Relaxed structures: F-43m InAs(110) on R-3m RbTmO2(10-14)

3 cells of InAs(110) on 3 of RbTmO2(10-14), with [1-1-2] along [20-2-1]; the film is strained by +1.4% and −3.2% in the plane and +0.7% along its normal. The learned potential PET-MAD placed the film on the substrate, for up to three pairs of terminations. DFT then relaxed up to 6 Å on each side of the interface, with the rest of the substrate held and the rest of the film rigid, and the same atoms of each slab alone.

The interface (33 As, 33 In, 48 O, 24 Rb and 24 Tm atoms), relaxed in r2SCAN+rVV10:
162
Lattice="0 7.5617 0 -10.2098 0 0 0 0 57.6" pbc="T T F"
Rb -8.501 4.292 7.138
Rb -5.098 4.292 7.138
Rb -1.694 4.292 7.138
O -6.809 6.624 7.453
O -3.406 6.624 7.453
O -0.003 6.624 7.453
Tm -8.509 0.462 7.728
Tm -5.106 0.462 7.728
Tm -1.703 0.462 7.728
O -6.808 2.032 7.837
O -3.405 2.032 7.837
O -0.001 2.032 7.837
O -8.509 0.632 9.913
O -5.105 0.632 9.913
O -1.702 0.632 9.913
Tm -6.807 2.183 10.12
Tm -3.404 2.183 10.12
Tm -0.001 2.183 10.12
Rb -10.207 5.848 10.121
Rb -6.804 5.848 10.121
Rb -3.401 5.848 10.121
O -8.509 3.636 10.409
O -5.106 3.636 10.409
O -1.703 3.636 10.409
O -6.806 2.214 12.475
O -3.403 2.214 12.475
O 0 2.214 12.475
Tm -8.508 3.684 12.73
Tm -5.105 3.684 12.73
Tm -1.702 3.684 12.73
Rb -8.508 7.465 12.73
Rb -5.105 7.465 12.73
Rb -1.702 7.465 12.73
O -6.806 5.154 12.986
O -3.403 5.154 12.986
O 0 5.154 12.986
O -8.508 3.746 14.993
O -5.105 3.746 14.993
O -1.702 3.746 14.993
Rb -6.806 1.435 15.248
Rb -3.403 1.435 15.248
Rb 0 1.435 15.248
Tm -6.806 5.216 15.248
Tm -3.403 5.216 15.248
Tm 0 5.216 15.248
O -8.508 6.686 15.504
O -5.105 6.686 15.504
O -1.702 6.686 15.504
O -6.806 5.277 17.511
O -3.403 5.277 17.511
O 0 5.277 17.511
Rb -8.508 2.967 17.766
Rb -5.105 2.967 17.766
Rb -1.702 2.967 17.766
Tm -8.508 6.748 17.766
Tm -5.105 6.748 17.766
Tm -1.702 6.748 17.766
O -6.806 0.656 18.022
O -3.403 0.656 18.022
O 0 0.656 18.022
O -8.508 6.809 20.029
O -5.105 6.809 20.029
O -1.702 6.809 20.029
Tm -6.806 0.718 20.284
Tm -3.403 0.718 20.284
Tm 0 0.718 20.284
Rb -6.806 4.498 20.284
Rb -3.403 4.498 20.284
Rb 0 4.498 20.284
O -8.508 2.188 20.54
O -5.105 2.188 20.54
O -1.702 2.188 20.54
O -10.201 0.773 22.543
O -3.404 0.789 22.536
O -6.804 0.78 22.551
Tm -8.509 2.233 22.81
Tm -5.093 2.2 22.804
Tm -1.703 2.211 22.797
Rb -5.079 6.088 22.783
Rb -1.728 6.072 22.816
Rb -8.488 6.109 22.873
O -3.4 3.688 23.037
O -10.188 3.742 23.115
O -6.815 3.73 23.066
O -8.492 2.337 24.986
O -1.694 2.296 25.003
O -5.11 2.332 25.095
Tm -6.743 3.774 25.204
Tm -3.388 3.862 25.175
Tm -0.066 3.718 25.284
O -5.118 5.2 25.254
Rb -0.05 0.044 25.449
O -1.669 5.187 25.375
Rb -6.763 0.145 25.665
Rb -3.407 0.03 25.902
O -8.487 4.961 26.189
As -2 2.899 28.224
In -8.09 5.435 28.22
As -5.392 5.492 28.199
As -8.858 0.424 28.376
In -4.494 3.183 28.941
In -1.104 0.6 29.1
As -8.881 4.102 30.446
In -1.275 4.056 30.53
As -5.532 1.513 30.643
In -8.146 1.567 30.607
In -4.875 6.491 30.566
As -2.235 6.518 30.722
As -2.103 2.825 32.741
In -8.182 5.297 32.715
As -8.93 0.281 32.774
In -1.328 0.3 32.818
In -4.715 2.809 32.803
As -5.572 5.305 32.807
In -8.147 1.541 34.938
As -5.543 1.535 34.939
As -8.946 4.056 34.939
In -1.341 4.062 34.938
In -4.744 6.582 34.938
As -2.139 6.576 34.939
As -8.946 0.275 37.105
In -1.341 0.281 37.105
In -4.744 2.801 37.105
As -2.139 2.795 37.105
In -8.147 5.322 37.105
As -5.543 5.316 37.105
In -8.147 1.541 39.271
As -5.543 1.535 39.272
As -8.946 4.056 39.272
In -1.341 4.062 39.271
In -4.744 6.582 39.271
As -2.139 6.576 39.272
As -8.946 0.275 41.438
In -1.341 0.281 41.438
In -4.744 2.801 41.438
As -2.139 2.795 41.438
In -8.147 5.322 41.438
As -5.543 5.316 41.438
In -8.147 1.541 43.605
As -5.543 1.535 43.605
As -8.946 4.056 43.605
In -1.341 4.062 43.605
In -4.744 6.582 43.605
As -2.139 6.576 43.605
In -1.333 0.303 45.734
In -4.736 2.824 45.734
In -8.139 5.344 45.734
As -8.929 0.305 45.795
As -2.123 2.825 45.795
As -5.526 5.346 45.795
As -5.536 1.527 47.897
As -8.939 4.048 47.897
As -2.132 6.569 47.897
In -8.139 1.529 48.024
In -1.333 4.05 48.024
In -4.736 6.57 48.024
In -1.098 0.657 49.61
In -4.501 3.177 49.61
In -7.904 5.698 49.61
As -8.829 0.453 50.355
As -2.022 2.973 50.355
As -5.425 5.494 50.355

The strained slab of F-43m InAs(110) alone (33 As and 33 In atoms), relaxed in r2SCAN+rVV10:
66
Lattice="0 7.5617 0 -10.2098 0 0 0 0 35.84" pbc="T T F"
As -8.78 0.5 6.832
As -1.973 3.02 6.832
As -5.377 5.541 6.832
In -1.044 0.707 7.579
In -4.447 3.227 7.579
In -7.85 5.748 7.579
In -8.097 1.576 9.157
In -1.29 4.097 9.158
In -4.693 6.618 9.158
As -5.49 1.578 9.299
As -8.893 4.099 9.299
As -2.087 6.62 9.299
As -8.88 0.36 11.394
As -2.074 2.88 11.394
As -5.477 5.401 11.394
In -1.283 0.357 11.457
In -4.686 2.877 11.456
In -8.089 5.398 11.457
In -8.098 1.593 13.587
As -5.493 1.587 13.587
As -8.897 4.107 13.587
In -1.291 4.113 13.587
In -4.694 6.634 13.587
As -2.09 6.628 13.587
As -8.897 0.326 15.754
In -1.291 0.332 15.753
As -2.09 2.847 15.754
In -4.694 2.853 15.753
In -8.098 5.374 15.753
As -5.493 5.368 15.754
In -8.098 1.593 17.92
As -5.493 1.587 17.92
As -8.897 4.107 17.92
In -1.291 4.113 17.92
In -4.694 6.634 17.92
As -2.09 6.628 17.92
As -8.897 0.326 20.087
In -1.291 0.332 20.086
As -2.09 2.847 20.087
In -4.694 2.853 20.086
In -8.098 5.374 20.086
As -5.493 5.368 20.087
In -8.098 1.593 22.253
As -5.493 1.587 22.254
As -8.897 4.107 22.254
In -1.291 4.113 22.253
In -4.694 6.634 22.253
As -2.09 6.628 22.254
As -8.88 0.357 24.443
In -1.283 0.355 24.383
In -4.687 2.875 24.383
As -2.073 2.877 24.443
In -8.09 5.396 24.383
As -5.477 5.398 24.443
As -5.486 1.579 26.546
As -8.89 4.1 26.546
As -2.083 6.62 26.546
In -8.09 1.581 26.672
In -1.283 4.101 26.672
In -4.687 6.622 26.672
In -1.049 0.708 28.258
In -4.452 3.229 28.258
In -7.855 5.749 28.258
As -8.779 0.504 29.003
As -1.973 3.025 29.003
As -5.376 5.546 29.003
